Relaxed structures from a DFT study of an O vacancy in amorphous In-Ga-Zn oxide (In:Ga:Zn = 3:2:1)

They can include metastable forms and reference structures, such as a clean host or a free molecule. Learned potentials proposed many of the starting structures, and made any amorphous part.

A periodic cell (Ga24In36O101Zn12, charge +2), relaxed in r2SCAN:
173
Lattice="13.0886 0 0 0 13.0886 0 0 0 13.0886" pbc="T T T"
O 2.782 0.586 0.146
O 5.053 2.87 0.144
Ga 7.569 8.282 0.336
O 10.659 0.492 0.387
O 3.72 5.341 0.441
In 12.638 7.34 0.572
O 3.266 8.199 0.591
O 10.788 8.369 0.806
O 0.116 1.197 0.91
O 11.626 5.414 1.048
In 7.158 11.532 1.085
O 8.004 4.758 1.196
O 0.54 9.243 1.162
O 5.478 10.288 1.278
O 5.667 0.074 1.436
Ga 8.393 2.872 1.38
O 10.185 3.165 1.355
In 3.762 12.133 1.419
Ga 1.827 1.423 1.5
Zn 4.548 6.84 1.477
O 11.143 11.044 1.588
Zn 11.571 1.913 1.734
In 4.209 3.775 1.809
In 0.706 4.697 1.755
O 2.166 3.205 1.892
O 7.755 7.6 2.069
Zn 10.229 12.595 2.141
Zn 2.232 8.762 2.233
O 0.732 6.672 2.4
O 5.449 5.371 2.508
Ga 7.22 5.837 2.52
O 8.495 11.813 2.619
O 2.788 0.423 2.737
In 9.765 8.182 2.664
In 10.561 4.583 2.797
In 12.572 10.139 2.751
O 3.156 10.631 2.825
O 7.738 2.214 2.95
O 12.435 3.633 2.957
Zn 4.835 9.635 3.038
Zn 6.026 1.242 3.067
O 4.024 7.829 3.177
O 11.214 0.746 3.253
O 4.627 2.592 3.619
O 10.121 6.373 3.579
O 0.401 11.808 3.635
O 1.083 9.099 3.849
O 11.061 9.262 3.867
Ga 12.741 0.296 4.066
O 0.864 1.702 4.186
O 6.23 12.737 4.174
O 7.416 5.303 4.273
Ga 7.999 12.199 4.337
In 0.728 7.054 4.435
In 2.975 1.437 4.529
Ga 0.123 3.363 4.582
O 9.809 3.658 4.629
In 2.031 10.908 4.557
Ga 8.543 2.282 4.767
O 1.124 4.894 4.828
Ga 3.972 7.035 4.843
O 8.625 8.327 4.776
In 5.765 4.106 4.851
O 3.934 5.141 4.949
O 5.329 10.132 4.851
O 9.03 0.469 4.968
In 8.918 6.266 5.335
Ga 5.198 11.871 5.417
O 6.784 2.384 5.452
O 3.399 12.467 5.475
In 10.139 9.647 5.647
O 2.41 7.411 5.737
In 6.849 8.974 5.657
O 8.287 10.887 5.651
O 5.512 7.335 5.779
O 12.466 0.179 5.924
Ga 2.545 4.493 5.967
O 12.757 7.546 6.125
O 2.375 2.615 6.206
O 12.328 3.193 6.189
In 10.41 0.322 6.543
Ga 10.575 3.738 6.515
O 1.158 10.538 6.481
O 10.44 5.574 6.553
O 9.418 2.316 6.743
O 11.096 11.188 6.654
Zn 6 1.325 6.801
O 5.844 4.528 7.032
O 6.047 12.456 6.964
O 7.841 6.853 7.113
Ga 12.893 11.702 7.067
In 0.353 1.682 7.193
Ga 6.093 6.341 7.239
In 1.247 8.554 7.17
Ga 11.515 6.893 7.312
O 10.316 8.374 7.412
Zn 3.064 12.508 7.501
O 2.478 4.933 7.747
O 6.831 9.516 7.666
In 7.816 11.461 7.735
O 1.19 12.898 7.825
O 4.129 1.125 7.888
O 9.135 13.019 8.198
O 11.643 1.116 8.289
Zn 0.65 4.801 8.53
O 6.651 1.799 8.611
In 8.38 8.248 8.602
Ga 6.182 3.655 8.663
O 12.273 5.963 8.683
O 2.662 8.347 8.721
O 12.87 8.616 8.733
O 4.018 11.214 8.736
In 8.769 2.103 8.758
O 10.52 3.732 8.784
O 5.369 6.882 8.818
O 0.8 2.898 8.889
In 2.96 2.597 8.988
In 11.164 9.729 8.984
O 9.142 10.279 9.042
O 12.275 11.517 8.962
In 3.332 6.331 9.066
O 7.889 4.072 9.189
In 5.264 -0.001 9.312
Zn 5.75 9.908 9.3
O 4.611 3.844 9.575
O 6.728 11.639 9.64
Ga 9.44 4.934 9.673
O 9.456 6.774 9.737
Ga 3.106 9.879 9.711
In 10.701 12.77 9.722
In 11.799 2.471 9.964
In 0.858 12.494 9.972
O 2.445 0.734 10.09
O 1.503 5.723 10.197
In 13.059 7.205 10.243
O 7.229 8.805 10.362
O 9.816 1.484 10.48
O 1.659 10.654 10.466
O 12.483 0.615 10.941
In 5.875 7.277 10.908
O 4.492 9.289 10.878
O 10.799 9.067 11.036
In 8.11 10.805 11.035
O 4.923 0.923 11.134
O 3.99 6.326 11.052
O 2.757 3.141 11.335
Ga 10.033 7.446 11.41
O 9.955 11.749 11.399
Zn 1.127 4.156 11.484
O 12.363 3.603 11.589
O 9.579 4.611 11.594
O 6.498 5.316 11.57
Ga 3.175 1.33 11.656
In 4.603 4.316 11.742
O 11.62 6.524 11.704
O 0.901 8.093 11.909
Zn 9.189 0.688 12.213
Ga 11.263 4.783 12.444
In 2.475 6.714 12.399
O 12.753 11.434 12.37
O 7.477 12.529 12.359
Ga 8.055 5.217 12.476
O 8.568 7.048 12.456
In 1.302 10.141 12.489
Ga 12.324 0.102 12.754
In 6.163 1.146 12.752
In 10.857 10.32 12.791
O 7.962 2.132 12.886
O 0.901 5.481 12.948
Ga 4.481 9.439 12.884
O 3.232 10.849 12.927
O 5.808 7.961 12.979
O 8.27 9.945 13.079

A periodic cell (Ga24In36O101Zn12, charge +2), relaxed in HSE06:
173
Lattice="13.0886 0 0 0 13.0886 0 0 0 13.0886" pbc="T T T"
O 5.059 2.873 0.131
O 2.783 0.588 0.16
Ga 7.55 8.293 0.341
O 10.66 0.459 0.386
O 3.724 5.338 0.431
In 12.65 7.335 0.57
O 3.263 8.189 0.6
O 10.794 8.339 0.79
O 0.119 1.194 0.902
O 11.643 5.413 1.037
In 7.139 11.532 1.074
O 8.007 4.759 1.206
O 0.521 9.239 1.163
O 5.465 10.297 1.268
O 5.646 0.067 1.42
Ga 8.4 2.879 1.368
O 10.191 3.159 1.36
In 3.744 12.131 1.419
Ga 1.825 1.432 1.505
Zn 4.548 6.837 1.485
O 11.069 10.963 1.622
Zn 11.563 1.889 1.73
In 4.228 3.78 1.795
In 0.728 4.708 1.756
O 2.181 3.214 1.881
O 7.755 7.613 2.071
Zn 10.221 12.565 2.137
Zn 2.23 8.794 2.225
O 0.712 6.666 2.414
O 5.472 5.372 2.477
Ga 7.241 5.84 2.539
In 9.778 8.163 2.637
O 8.453 11.838 2.613
O 2.791 0.428 2.733
In 10.592 4.589 2.769
In 12.552 10.121 2.759
O 3.154 10.645 2.844
O 7.73 2.204 2.923
Zn 6.011 1.239 3.043
O 12.461 3.662 2.962
Zn 4.83 9.642 3.038
O 11.218 0.717 3.239
O 4.044 7.833 3.189
O 9.992 6.333 3.527
O 4.631 2.607 3.613
O 0.37 11.791 3.65
O 1.076 9.107 3.837
O 11.057 9.205 3.875
Ga 12.738 0.295 4.07
O 0.87 1.691 4.146
O 6.227 12.772 4.201
O 7.396 5.307 4.298
Ga 7.987 12.205 4.339
In 0.772 7.066 4.438
In 2.977 1.444 4.511
Ga 0.188 3.365 4.565
O 9.821 3.603 4.555
In 2.008 10.91 4.555
Ga 8.529 2.262 4.707
O 1.166 4.906 4.813
O 8.614 8.336 4.816
O 5.358 10.156 4.838
In 5.767 4.105 4.873
Ga 3.998 7.059 4.861
O 9.023 0.472 4.97
O 3.969 5.168 4.973
In 8.882 6.296 5.348
Ga 5.191 11.883 5.418
O 6.81 2.407 5.453
O 3.393 12.468 5.478
In 10.137 9.648 5.644
O 8.291 10.899 5.649
O 2.432 7.468 5.725
In 6.846 9.002 5.666
O 5.53 7.359 5.809
O 12.463 0.211 5.929
Ga 2.573 4.503 5.967
O 12.792 7.52 6.128
O 2.381 2.631 6.153
O 12.357 3.201 6.153
Ga 10.587 3.726 6.34
In 10.406 0.328 6.537
O 10.448 5.555 6.481
O 1.134 10.536 6.469
O 11.094 11.217 6.583
O 9.47 2.328 6.745
Zn 6.081 1.305 6.8
Ga 12.877 11.707 7.05
O 6.054 12.447 6.966
O 5.853 4.533 7.052
In 0.331 1.691 7.214
O 7.854 6.827 7.158
In 1.24 8.564 7.177
Ga 6.097 6.345 7.26
Ga 11.517 6.866 7.276
O 10.344 8.365 7.405
Zn 3.068 12.533 7.511
O 2.48 5.006 7.721
O 6.855 9.519 7.667
In 7.833 11.457 7.735
O 1.177 12.899 7.819
O 4.134 1.124 7.93
O 9.146 13.017 8.18
O 11.65 1.124 8.313
Zn 0.666 4.805 8.512
O 6.692 1.798 8.601
In 8.388 8.247 8.611
Ga 6.188 3.641 8.671
O 12.283 5.971 8.655
O 2.659 8.379 8.717
In 8.814 2.144 8.752
O 5.349 6.885 8.826
O 12.892 8.628 8.765
O 4.023 11.222 8.752
O 0.847 2.9 8.867
O 10.504 3.725 8.896
O 12.246 11.508 8.937
In 2.97 2.562 9.047
In 11.173 9.7 9.012
O 9.159 10.26 9.033
In 3.312 6.372 9.063
O 7.878 4.071 9.222
In 5.292 0.002 9.313
Zn 5.748 9.921 9.293
O 4.624 3.796 9.597
O 6.747 11.642 9.631
Ga 9.419 4.938 9.723
Ga 3.095 9.902 9.724
In 10.683 12.755 9.71
O 9.441 6.779 9.764
In 0.84 12.495 9.942
In 11.773 2.452 10.002
O 2.414 0.728 10.12
O 1.495 5.724 10.189
In 13.056 7.189 10.24
O 7.21 8.809 10.351
O 9.806 1.447 10.477
O 1.65 10.681 10.48
O 12.476 0.583 10.942
In 5.856 7.286 10.909
O 4.472 9.305 10.891
O 3.974 6.325 11.043
In 8.102 10.797 11.035
O 4.917 0.889 11.142
O 10.796 9.063 11.053
O 2.763 3.127 11.345
Ga 10.036 7.444 11.433
O 9.946 11.723 11.384
Zn 1.134 4.161 11.484
O 12.369 3.592 11.601
O 9.566 4.635 11.639
O 6.485 5.344 11.591
Ga 3.176 1.314 11.669
In 4.603 4.32 11.739
O 11.625 6.518 11.694
O 0.902 8.084 11.909
Zn 9.181 0.666 12.215
Ga 11.271 4.785 12.439
In 2.482 6.718 12.404
O 12.726 11.413 12.427
O 7.463 12.518 12.358
Ga 8.04 5.249 12.499
O 8.561 7.068 12.469
In 1.276 10.133 12.486
In 6.158 1.142 12.749
Ga 12.326 0.094 12.754
In 10.847 10.314 12.797
O 7.956 2.104 12.9
Ga 4.461 9.441 12.888
O 0.917 5.487 12.956
O 5.798 7.975 12.969
O 3.191 10.829 12.96
O 8.245 9.949 13.073

A periodic cell (Ga24In36O101Zn12, charge +2), relaxed in r2SCAN:
173
Lattice="13.0886 0 0 0 13.0886 0 0 0 13.0886" pbc="T T T"
Ga 4.307 9.503 0.004
O 2.868 0.671 0.102
O 5.166 2.949 0.085
O 5.849 7.93 0.055
O 8.312 9.949 0.126
O 3.762 5.4 0.303
O 2.95 10.813 0.349
Ga 7.631 8.263 0.407
O 10.539 0.243 0.535
In 12.581 7.275 0.477
O 3.168 8.104 0.603
O 0.033 1.264 0.771
O 10.738 8.239 0.756
O 11.592 5.243 0.998
O 8.044 4.699 1.212
O 0.429 9.139 1.194
In 7.125 11.51 1.223
Ga 1.757 1.506 1.31
O 5.406 10.355 1.255
Ga 8.348 2.771 1.37
Zn 4.644 6.884 1.365
O 10.151 2.954 1.453
In 4.169 3.873 1.642
O 5.583 0.108 1.654
In 0.585 4.634 1.715
In 3.642 12.247 1.697
O 2.108 3.252 1.818
Zn 11.556 1.749 1.877
O 10.795 10.648 1.963
O 7.924 7.549 2.112
Zn 2.033 8.209 2.205
O 5.453 5.437 2.43
O 0.599 6.614 2.363
Zn 10.185 12.441 2.358
Ga 7.221 5.848 2.475
In 9.946 8.185 2.694
O 2.43 0.581 2.759
In 10.552 4.489 2.76
In 12.682 10.194 2.791
O 8.31 12.022 2.822
O 7.613 2.197 2.928
O 12.432 3.446 3.009
Zn 4.965 9.614 2.992
O 4.029 7.954 3.093
Zn 5.878 1.38 3.217
O 11.542 0.436 3.286
O 4.546 2.918 3.463
O 3.725 11.099 3.538
O 10.726 6.353 3.657
O 1.113 8.871 3.771
O 0.673 11.581 3.92
O 11.502 8.904 4.011
In 12.881 7.148 4.222
O 6.263 10.432 4.218
Ga 13.011 0.1 4.268
O 7.341 5.5 4.268
In 3.058 1.732 4.438
O 9.555 3.841 4.513
Ga 8.012 12.089 4.645
O 4.747 0.471 4.666
Ga 8.407 2.386 4.714
Ga 13.084 3.341 4.709
O 8.942 8.181 4.662
In 5.644 4.292 4.763
Ga 3.981 7.326 4.822
O 9.031 0.571 4.89
O 0.917 1.647 4.885
O 0.962 4.869 4.881
O 3.855 5.49 4.896
In 2.225 10.277 4.865
Ga 5.034 11.723 4.946
In 9.074 6.061 5.238
O 6.664 2.524 5.357
In 7.177 8.989 5.466
O 5.586 7.603 5.693
In 10.415 9.394 5.731
O 8.715 10.718 5.72
O 2.873 8.373 5.819
Ga 2.505 4.758 5.9
O 6.657 12.403 5.998
O 12.307 13.014 6.033
O 3.033 2.995 6.231
O 12.059 2.98 6.2
O 12.856 7.384 6.245
O 3.904 10.986 6.207
Zn 5.816 1.121 6.428
In 10.372 0.578 6.478
O 10.493 5.504 6.609
O 1.176 10.405 6.716
O 9.282 2.427 6.79
O 5.849 4.729 6.893
O 7.918 7.009 6.948
Ga 10.564 3.734 6.997
O 11.306 10.7 6.98
Ga 6.165 6.523 7.107
In 0.245 1.558 7.18
Ga 12.914 11.549 7.204
In 1.368 8.375 7.297
O 2.239 5.785 7.437
Ga 11.559 6.791 7.436
O 10.343 8.194 7.542
Zn 4.641 9.636 7.544
O 6.635 9.57 7.45
Zn 2.995 12.145 7.497
O 4.145 0.711 7.663
In 7.804 11.389 7.666
O 1.204 12.846 7.82
O 9.197 12.974 8.055
O 6.442 1.782 8.297
O 11.622 1.156 8.375
Ga 6.089 3.661 8.398
In 3.109 2.388 8.468
O 1.095 2.959 8.477
Zn 0.805 4.844 8.484
In 8.267 8.263 8.62
In 8.5 1.897 8.749
O 3.087 8.586 8.679
O 12.276 5.794 8.767
O 5.518 6.962 8.763
O 12.968 8.51 8.809
O 10.422 3.726 8.902
O 4.083 11.213 8.916
In 3.495 6.365 8.986
In 11.192 9.658 8.954
O 9.098 10.23 8.977
O 12.31 11.504 9.145
O 7.746 3.916 9.175
O 4.458 3.858 9.281
In 5.217 13.048 9.363
O 6.954 12.008 9.492
Ga 9.211 4.86 9.741
O 9.29 6.686 9.742
In 10.598 12.632 9.694
O 2.458 0.85 10.005
Ga 3.256 9.961 10.002
In 0.887 12.568 9.99
In 11.54 2.36 10.109
O 1.59 5.732 10.183
In 13.019 7.086 10.288
O 9.646 1.343 10.458
O 7.381 8.775 10.506
O 1.764 10.796 10.674
O 12.394 0.536 11.008
O 4.053 6.372 10.964
In 5.842 7.476 10.976
O 10.758 9.052 11.034
In 7.895 10.796 10.965
O 4.94 1.018 11.104
Ga 9.933 7.454 11.345
O 4.399 9.271 11.259
Zn 1.137 4.149 11.447
O 9.773 11.714 11.42
O 2.796 3.246 11.502
O 12.354 3.608 11.491
O 6.5 5.38 11.513
Ga 3.185 1.451 11.577
In 4.649 4.338 11.62
O 9.486 4.49 11.616
O 11.514 6.478 11.677
O 0.859 8.08 11.893
Zn 9.081 0.463 12.274
In 2.47 6.692 12.28
Ga 11.204 4.739 12.363
O 7.242 12.389 12.424
Ga 7.997 5.22 12.507
O 8.58 7.005 12.505
In 1.158 10.126 12.581
O 12.529 11.323 12.693
Ga 12.191 0.037 12.802
In 6.049 1.079 12.86
O 7.931 1.936 12.924
O 0.862 5.499 12.917
In 10.618 10.258 12.923

A periodic cell (Ga24In36O101Zn12, charge +2), relaxed in HSE06:
173
Lattice="13.0886 0 0 0 13.0886 0 0 0 13.0886" pbc="T T T"
O 5.86 7.928 0.036
Ga 4.299 9.509 0.002
O 2.848 0.673 0.094
O 5.15 2.939 0.056
O 8.316 9.944 0.129
O 3.76 5.393 0.272
Ga 7.633 8.263 0.407
O 2.945 10.812 0.36
O 10.544 0.265 0.521
In 12.589 7.283 0.481
O 3.171 8.103 0.6
O 0.036 1.239 0.784
O 10.758 8.246 0.8
O 11.598 5.241 1.011
O 8.014 4.692 1.198
O 0.434 9.14 1.188
O 5.42 10.332 1.247
In 7.118 11.504 1.212
Ga 1.758 1.523 1.302
Zn 4.64 6.885 1.339
Ga 8.344 2.781 1.363
O 10.141 2.961 1.492
O 5.563 0.095 1.621
In 4.176 3.876 1.615
In 0.588 4.654 1.738
In 3.622 12.262 1.688
O 2.107 3.275 1.778
Zn 11.557 1.747 1.867
O 10.838 10.71 1.914
O 7.924 7.526 2.104
Zn 2.031 8.214 2.212
Zn 10.178 12.461 2.348
O 5.44 5.447 2.391
O 0.583 6.621 2.395
Ga 7.204 5.83 2.475
O 2.452 0.612 2.748
In 9.928 8.108 2.706
In 10.579 4.474 2.791
In 12.666 10.203 2.77
O 8.291 12.022 2.818
O 7.597 2.186 2.907
O 12.454 3.461 3.031
Zn 4.941 9.619 2.984
O 4.003 7.956 3.105
Zn 5.854 1.376 3.178
O 11.521 0.464 3.308
O 4.548 2.929 3.443
O 3.708 11.111 3.529
O 10.712 6.335 3.678
O 1.08 8.907 3.76
O 0.646 11.593 3.904
O 11.457 8.919 3.984
In 12.86 7.21 4.215
O 6.238 10.409 4.226
Ga 12.985 0.101 4.282
O 7.312 5.491 4.27
In 3.076 1.731 4.433
O 9.519 3.843 4.501
Ga 8.02 12.095 4.644
O 4.758 0.465 4.655
Ga 8.386 2.386 4.67
Ga 0.023 3.321 4.729
O 8.919 8.151 4.681
In 5.634 4.272 4.796
Ga 3.971 7.333 4.836
In 2.21 10.292 4.849
O 9.016 0.587 4.906
O 0.928 1.623 4.902
O 1.019 4.811 4.915
O 3.889 5.497 4.927
Ga 5.03 11.717 4.938
In 9.04 6.031 5.259
O 6.672 2.531 5.365
In 7.163 8.986 5.461
O 5.57 7.616 5.717
In 10.394 9.377 5.726
O 8.721 10.714 5.703
O 2.82 8.369 5.794
Ga 2.554 4.726 5.922
O 6.666 12.386 5.989
O 12.279 13.018 6.049
O 3.123 2.972 6.21
O 12.059 2.965 6.203
O 12.857 7.381 6.231
O 3.895 10.994 6.199
Zn 5.835 1.106 6.42
In 10.366 0.616 6.477
O 10.486 5.486 6.603
O 1.169 10.433 6.69
O 9.312 2.434 6.836
O 5.864 4.72 6.927
Ga 10.594 3.732 7.044
O 7.903 6.986 6.974
O 11.336 10.64 6.966
Ga 6.146 6.521 7.122
In 0.238 1.554 7.199
Ga 12.899 11.554 7.201
In 1.337 8.426 7.279
Ga 11.556 6.777 7.412
O 6.66 9.578 7.436
O 2.299 5.746 7.46
O 10.346 8.176 7.532
Zn 2.999 12.157 7.504
Zn 4.678 9.699 7.56
O 4.168 0.698 7.689
In 7.835 11.379 7.656
O 1.193 12.844 7.822
O 9.23 12.957 8.05
O 6.476 1.754 8.293
O 11.635 1.182 8.406
O 1.152 2.971 8.401
Ga 6.115 3.632 8.414
In 3.136 2.374 8.47
Zn 0.838 4.854 8.488
In 8.269 8.251 8.62
O 12.311 5.823 8.744
O 3.046 8.622 8.676
In 8.512 1.876 8.75
O 5.487 6.998 8.759
O 12.975 8.531 8.817
O 10.467 3.759 8.938
In 11.19 9.651 8.939
O 4.092 11.212 8.923
In 3.461 6.474 8.991
O 9.105 10.2 8.958
O 12.295 11.511 9.13
O 7.772 3.883 9.191
O 4.513 3.754 9.329
In 5.249 13.038 9.363
O 6.968 11.981 9.473
O 9.28 6.677 9.749
In 10.61 12.641 9.702
Ga 9.215 4.851 9.758
O 2.424 0.867 10.005
Ga 3.244 9.981 10.008
In 0.874 12.575 9.985
In 11.526 2.359 10.144
O 1.578 5.755 10.202
In 13.02 7.101 10.284
O 9.646 1.339 10.452
O 7.367 8.777 10.491
O 1.763 10.823 10.684
O 4.044 6.379 10.949
O 12.39 0.529 11.014
In 5.837 7.475 10.976
O 10.745 9.051 11.033
In 7.904 10.786 10.954
O 4.921 0.95 11.115
Ga 9.934 7.449 11.335
O 4.377 9.274 11.26
O 9.771 11.704 11.403
O 2.79 3.243 11.503
O 12.351 3.611 11.508
Zn 1.14 4.167 11.478
O 6.493 5.39 11.508
Ga 3.178 1.448 11.569
In 4.641 4.337 11.596
O 9.49 4.51 11.634
O 11.523 6.49 11.679
O 0.864 8.088 11.889
Zn 9.075 0.452 12.275
In 2.471 6.7 12.277
Ga 11.212 4.757 12.374
O 7.245 12.377 12.422
Ga 7.988 5.237 12.504
O 8.591 7.013 12.509
In 1.157 10.129 12.581
O 12.529 11.314 12.668
Ga 12.194 0.023 12.807
In 6.046 1.074 12.847
O 7.922 1.919 12.937
O 0.864 5.528 12.947
In 10.621 10.249 12.919

A periodic cell (Ga24In36O101Zn12, charge +2), relaxed in r2SCAN:
173
Lattice="13.0886 0 0 0 13.0886 0 0 0 13.0886" pbc="T T T"
O 5.858 7.922 0.012
O 3.059 10.789 0.043
O 5.15 2.871 0.098
O 8.324 9.908 0.055
O 10.592 0.279 0.437
O 3.831 5.339 0.382
Ga 7.652 8.22 0.372
In 12.609 7.251 0.491
O 2.911 0.695 0.588
O 0.032 1.3 0.633
O 3.23 8.083 0.606
O 10.794 8.243 0.821
O 11.667 5.226 1.063
O 5.419 10.374 1.15
In 7.201 11.489 1.097
O 8.022 4.712 1.161
O 0.525 9.153 1.175
Ga 8.416 2.848 1.375
Zn 4.691 6.841 1.395
In 3.907 12.082 1.403
O 5.716 0.112 1.488
Ga 1.581 1.568 1.533
O 10.216 3.063 1.494
Zn 11.501 1.716 1.681
In 4.237 3.776 1.731
O 2.179 3.284 1.823
In 0.672 4.708 1.833
O 10.845 10.687 1.879
O 7.914 7.533 2.104
Zn 2.095 8.249 2.215
O 0.626 6.725 2.349
Zn 10.225 12.455 2.274
O 5.492 5.343 2.518
Ga 7.271 5.804 2.489
O 8.396 11.999 2.648
In 9.952 8.135 2.721
In 12.669 10.127 2.72
In 10.729 4.462 2.918
O 7.708 2.345 2.967
Zn 5.001 9.7 2.982
Zn 6.089 1.3 3.06
O 4.118 8 3.1
O 11.463 0.526 3.195
O 12.639 3.516 3.21
O 1.478 1 3.277
O 3.756 11.293 3.321
O 4.572 2.607 3.559
O 10.717 6.377 3.713
O 0.595 11.567 3.735
O 1.274 8.932 3.838
Ga 13.041 0.15 3.97
O 11.507 8.949 4.03
O 6.331 10.479 4.16
O 7.468 5.425 4.266
In 12.973 7.256 4.277
Ga 7.834 12.112 4.391
O 6.174 13.071 4.484
In 3.018 1.593 4.567
O 9.747 3.815 4.673
O 8.94 8.294 4.687
In 2.204 10.614 4.728
Ga 8.521 2.379 4.784
In 5.712 4.271 4.813
O 0.93 5.354 4.816
O 3.904 5.393 4.817
Ga 4.095 7.313 4.792
O 8.93 0.506 4.908
Ga 0.269 3.651 4.903
Ga 4.916 11.752 4.985
In 9.088 6.189 5.298
In 7.126 9.047 5.441
O 6.786 2.594 5.477
O 3.372 12.876 5.496
O 5.683 7.513 5.65
O 1.657 2.65 5.688
In 10.346 9.649 5.679
O 8.513 10.89 5.692
O 12.658 0.326 5.779
O 4.047 10.25 5.774
Ga 2.398 5.567 5.895
O 2.655 7.439 5.97
O 12.854 7.505 6.3
In 10.451 0.352 6.356
Zn 6.234 1.022 6.42
O 12.314 3.359 6.383
O 11.214 11.37 6.387
O 1.101 10.481 6.557
O 9.431 2.337 6.691
O 10.465 5.624 6.69
Ga 10.577 3.787 6.782
O 5.769 4.705 6.964
O 7.923 6.939 7.026
Ga 12.921 11.741 7.034
O 5.898 12.258 6.952
In 0.347 1.708 7.217
Ga 6.152 6.503 7.164
In 1.311 8.549 7.296
Zn 3.015 12.572 7.418
Ga 11.565 6.921 7.484
O 10.383 8.426 7.459
O 6.785 9.519 7.48
Zn 5 10.274 7.472
O 2.396 5.079 7.64
In 7.791 11.446 7.729
O 1.142 12.89 7.894
O 9.154 13.014 8.024
O 3.871 1.113 8.13
O 11.626 1.071 8.211
O 6.542 1.762 8.327
Ga 6.083 3.621 8.463
Zn 0.686 4.722 8.52
In 8.323 8.28 8.596
In 8.659 1.998 8.666
O 3.885 11.226 8.74
O 10.448 3.675 8.792
O 12.269 5.824 8.769
O 5.413 6.952 8.765
O 2.723 8.341 8.834
O 12.842 8.466 8.818
O 12.215 11.424 8.908
O 0.83 2.836 8.958
In 3.409 6.279 9.032
O 9.15 10.274 8.994
O 7.801 3.968 9.113
In 11.169 9.634 9.14
In 5.291 0.018 9.245
In 2.895 2.445 9.37
O 4.575 3.83 9.532
O 6.868 11.868 9.596
In 10.586 12.664 9.608
Ga 9.318 4.862 9.665
O 9.443 6.703 9.682
Ga 3.209 9.855 9.848
In 11.72 2.363 9.947
In 0.809 12.389 9.958
O 1.577 5.599 10.251
In 0.005 7.035 10.292
O 9.727 1.389 10.404
O 2.197 0.689 10.533
O 7.454 8.708 10.493
O 1.667 10.597 10.535
O 12.324 0.444 10.869
In 5.845 7.447 10.878
O 4.051 6.327 11.009
In 7.971 10.754 10.965
O 10.782 9.001 11.125
O 4.433 9.223 11.095
O 4.848 0.808 11.206
Ga 9.997 7.369 11.352
O 9.871 11.673 11.364
O 2.812 3.085 11.508
O 12.335 3.521 11.54
O 6.537 5.393 11.501
Zn 1.114 4.058 11.552
O 9.543 4.522 11.575
In 4.71 4.332 11.684
O 11.583 6.428 11.721
Ga 3.189 1.255 11.94
O 0.884 7.999 11.927
Zn 9.17 0.525 12.168
In 2.503 6.623 12.337
Ga 11.236 4.681 12.428
O 7.422 12.45 12.364
Ga 8.043 5.204 12.456
O 8.645 6.979 12.516
In 1.199 10.063 12.508
O 12.6 11.312 12.604
Ga 12.219 0.019 12.673
In 6.212 1.113 12.734
O 8.043 2.03 12.905
Ga 4.383 9.402 12.949
In 10.66 10.252 12.903
O 0.933 5.419 12.984
